Relaxed surfaces of TbAs2AuCu (P3m1)

Miller indices refer to the conventional cell with roughly a = 4.2 Å, c = 6.8 Å. A slab's termination, or an adsorbate's site, needn't be the most stable one. Unless it was free, the lattice is the bulk crystal's, which may come from another functional.

A (0001) slab (4 As, 2 Au, 2 Cu and 2 Tb atoms), relaxed in r2SCAN with the first 4 atoms held:
10
Lattice="4.2321 0 0 -2.1161 3.6651 0 0 0 26.264" pbc="T T F"
As 0 2.443 11.548
Cu 2.116 1.222 12.061
Au 0 2.443 14.203
As 2.116 1.222 14.71
As 2.116 1.222 7.738
Au 0 2.443 8.111
Tb 0 0 9.895
Tb 0 0 16.53
As 0 2.443 18.206
Cu 2.116 1.222 18.329

A (01-11) slab (10 As, 5 Au, 5 Cu and 5 Tb atoms), relaxed in r2SCAN with the first 11 atoms held:
25
Lattice="4.2321 0 0 -2.1161 7.4736 0 0 0 30.2717" pbc="T T F"
Tb 2.116 1.813 11.926
As 0 3.842 12.186
Cu 2.116 4.888 12.999
Au 0 0.479 14.078
As 2.116 1.52 14.894
Tb 0 3.61 15.12
As 2.116 5.639 15.38
Cu 0 6.685 16.194
Au 2.116 2.277 17.272
As 0 3.318 18.089
Tb 2.116 5.408 18.314
As 0 5.79 7.997
Au 2.116 4.542 8.556
Tb 0.001 0.166 8.864
As 2.117 2.097 9.066
Cu 0.001 3.226 9.766
Au -0.001 6.008 10.599
As 2.115 7.097 11.698
As -0.001 7.419 18.459
Cu 0 1.001 19.265
Au 0.003 4.218 20.513
Tb 0.002 7.262 21.288
As 2.119 5.279 21.441
Cu 2.117 2.834 21.491
As 0.001 1.687 21.625

A (01-15) slab (18 As, 9 Au, 9 Cu and 9 Tb atoms), relaxed in r2SCAN with the first 15 atoms held:
45
Lattice="4.2321 0 0 -2.1161 19.4486 0 0 0 27.6812" pbc="T T F"
Au 0 3.868 12.627
As 2.116 5.189 12.558
Tb 2.116 10.366 12.583
Cu 0 16.843 12.6
As 2.116 15.52 12.674
Cu 0 0.848 13.827
As 0 8.642 13.786
Tb 0 13.82 13.81
Au 2.116 7.321 13.854
As 0 18.974 13.901
As 2.116 12.096 15.013
Tb 2.116 17.273 15.038
As 0 2.979 15.129
Cu 2.116 4.302 15.054
Au 0 10.775 15.082
As 2.116 1.995 7.743
Cu 0 3.14 7.917
Tb 0 0.328 8.873
As 0 5.334 8.902
Cu 2.116 6.506 9.173
As 0 17.767 9.494
Tb 2.116 3.617 10.105
As 2.116 8.734 10.118
Cu 0 9.907 10.43
Au 2.116 17.125 10.715
Au 2.116 0.106 11.343
Tb 0 7.013 11.294
As 0 1.68 11.399
As 0 12.132 11.369
Cu 2.116 13.279 11.683
Au 2.116 14.284 16.137
Cu 0 7.713 16.206
Tb 2.116 1.279 16.31
As 2.116 6.352 16.32
As 0 15.522 16.376
Cu 2.116 10.504 16.841
Au 0 17.76 17.381
Tb 0 4.714 17.574
As 0 9.726 17.638
As 2.116 19.002 17.586
Tb 2.116 8.032 18.624
Au 0 1.78 18.653
As 2.116 3.033 18.897
Au 2.116 5.306 19.916
As 0 6.595 20.028

A (01-13) slab (12 As, 6 Au, 6 Cu and 6 Tb atoms), relaxed in r2SCAN with the first 12 atoms held:
30
Lattice="4.2321 0 0 -2.1161 12.7796 0 0 0 26.3575" pbc="T T F"
As 0 1.239 11.196
As 2.116 8.203 11.426
Cu 0 9.516 11.607
Tb 0 6.316 12.214
Au 0 3.083 12.877
As 2.116 4.393 13.064
As 0 11.356 13.294
Cu 2.116 12.669 13.475
Tb 2.116 9.469 14.082
Au 2.116 6.237 14.745
As 0 7.546 14.932
As 0 1.73 15.162
As 2.116 2.174 7.695
Cu 0 3.262 8.1
Tb 0 0.322 8.493
As 0 11.028 8.759
As 0 5.222 9.488
Au 2.116 10.166 9.836
Cu 2.116 6.266 10.004
Tb 2.116 3.29 10.347
Au 0 12.482 10.897
Cu 2.116 3.054 15.312
Tb 0 12.618 16.017
Cu 0 5.646 16.432
Au 0 9.513 16.444
As 2.116 10.684 16.989
As 2.116 4.752 17.097
Tb 0 2.896 17.751
Au 2.116 12.723 18.419
As 2.116 1.193 18.807
